Relaxed structures from a DFT study of Al(NMe2)3 adsorbed on α-cristobalite SiO2(101) with 4.9 single silanols per nm²

They can include metastable forms and reference structures, such as a clean host or a free molecule. Learned potentials proposed many of the starting structures, and made any amorphous part.

A slab (AlC6H34N3O64Si32), relaxed in r2SCAN+rVV10 with the first 40 atoms held:
140
Lattice="12.8567 0 0 -2.0524 12.6918 0 0 0 32" pbc="T T F"
H 7.08 2.814 5
H 3.353 5.987 5
H -0.375 9.16 5
H 8.755 12.333 5
H 1.73 0.184 5.474
H 10.859 3.357 5.474
H 7.132 6.53 5.474
H 3.405 9.703 5.474
O 5.86 1.102 6.332
O 2.133 4.275 6.332
O 11.262 7.448 6.332
O 7.535 10.621 6.332
Si 6.589 2.542 6.355
Si 2.862 5.715 6.355
Si -0.866 8.888 6.355
Si 8.264 12.061 6.355
Si 2.254 0.294 6.843
O 9.267 0.518 6.773
Si 11.383 3.467 6.843
O 5.539 3.691 6.773
Si 7.656 6.64 6.843
O 1.812 6.864 6.773
Si 3.929 9.813 6.843
O 10.941 10.037 6.773
O 0 2.816 6.898
O 9.129 5.989 6.898
O 5.402 9.162 6.898
O 1.675 12.335 6.898
Si 5.232 0.017 7.345
O 2.383 1.84 7.29
Si 1.505 3.19 7.345
O 11.512 5.013 7.29
Si 10.634 6.363 7.345
O 7.785 8.186 7.29
Si 6.907 9.536 7.345
O 4.058 11.358 7.29
O 7.806 2.577 7.414
O 4.078 5.75 7.414
O 0.351 8.923 7.414
O 9.48 12.096 7.414
Si 5.373 4.893 7.848
Si 1.647 8.068 7.843
Si 9.104 1.72 7.858
O 10.41 2.671 7.865
O 6.682 5.84 7.867
O 2.955 9.016 7.865
Si 10.779 11.236 7.856
O -0.775 12.193 7.863
O 5.275 0.664 8.82
O 1.521 3.818 8.833
O 10.715 6.972 8.829
O 6.944 10.149 8.841
O 5.129 4.331 9.346
O 1.411 7.505 9.336
O 8.901 1.181 9.369
O 10.589 10.664 9.354
O 1.789 11.645 10.189
Si 4.619 0.371 10.256
O 0.117 2.145 10.288
Si 0.888 3.568 10.293
O 9.235 5.334 10.265
Si 10.05 6.738 10.272
O 5.547 8.449 10.268
Si 6.324 9.869 10.303
O 9.052 7.973 10.539
O 3.587 1.56 10.618
O -0.122 4.77 10.663
O 5.294 11.065 10.66
Si 1.96 7.694 10.841
Si 9.383 1.361 10.908
Si 5.662 4.49 10.861
Si 11.075 10.848 10.889
O 7.138 3.864 10.988
O 3.425 7.035 10.965
O 10.859 0.745 11.102
O -0.292 10.25 11.089
O 5.761 6.028 11.349
O 2.099 9.252 11.26
Si 1.25 10.626 11.336
O -1.677 12.411 11.285
O 5.777 0.375 11.382
Si 12.401 1.1 11.395
O 9.481 2.914 11.356
O 2.08 3.579 11.393
Si 8.65 4.299 11.369
O 11.193 6.724 11.417
Si 4.942 7.435 11.379
O 7.474 9.866 11.44
O 8.353 0.539 11.85
Si 3.377 2.689 11.754
Si -0.313 5.916 11.8
O 0.947 6.928 11.839
Si 8.812 9.003 11.773
Si 5.046 12.215 11.77
O 4.661 3.678 11.853
O 10.058 10.044 11.85
O 8.757 4.963 12.848
O 5.031 8.084 12.832
O 1.45 11.354 12.786
O 12.537 1.753 12.877
H 8.791 5.93 12.924
H 3.242 5.874 13.056
O 8.669 8.111 13.099
H 0.574 1.894 13.21
O 3.076 1.986 13.194
H 2.339 11.295 13.161
O 4.689 11.538 13.21
H 3.278 1.044 13.259
O -0.392 5.278 13.287
H 11.833 4.568 13.427
H 4.986 10.635 13.367
H 7.889 8.106 13.76
H 2.76 9.063 13.894
H 5.273 5.198 14.031
C 3.287 5.639 14.116
H 2.939 4.616 14.27
Al 5.234 7.721 14.517
N 4.682 5.788 14.619
H 2.645 6.327 14.664
C 2.831 9.223 14.972
H 7.589 5.841 15.082
N 6.979 7.866 15.103
H 2.772 10.307 15.161
H 1.934 8.778 15.433
H 6.702 9.935 15.442
H 8.863 6.986 15.472
N 4.056 8.66 15.492
H 8.385 9.386 15.543
C 7.796 6.772 15.615
C 7.346 9.117 15.773
C 4.751 5.277 16.009
H 4.395 4.246 16.052
H 5.773 5.327 16.377
H 4.113 5.903 16.632
H 7.642 6.604 16.691
C 4.171 8.866 16.918
H 7.256 9.044 16.865
H 4.211 9.935 17.18
H 5.078 8.399 17.309
H 3.315 8.438 17.465
